Relaxed crystal structures

Si3N4 (Pmn21), relaxed in r2SCAN:
{"group": "Pmn2_1", "cell": {"a": 5.919, "b": 5.102, "c": 4.791}, "sites": [["Si", "4b", 0.2488, 0.3365, 0], ["Si", "2a", 0, 0.8274, -0.0019], ["N", "4b", 0.2777, 0.3504, 0.3605], ["N", "2a", 0, 0.7823, 0.3573], ["N", "2a", 0, 0.1576, 0.924]]}

LiSi2N3 (Cc), relaxed in r2SCAN:
{"group": "Cc", "cell": {"a": 9.152, "b": 5.264, "c": 5.564, "beta": 121.67}, "sites": [["Li", "4a", 0, 0.0792, 0], ["Si", "4a", 0.3266, 0.0673, 0.0095], ["Si", "4a", 0.6636, 0.0902, 0.0232], ["N", "4a", 0.1529, 0.1138, 0.4055], ["N", "4a", 0.4563, 0.0379, 0.3816], ["N", "4a", 0.767, 0.1098, 0.4014]]}

LiSi2N3 (Imm2), relaxed in r2SCAN:
{"group": "Imm2", "cell": {"a": 2.923, "b": 9.092, "c": 4.331}, "sites": [["Li", "2a", 0, 0, 0], ["Si", "4d", 0, 0.3357, -0.0151], ["N", "2b", 0, 0.5, 0.8106], ["N", "4d", 0, 0.8081, 0.7096]]}
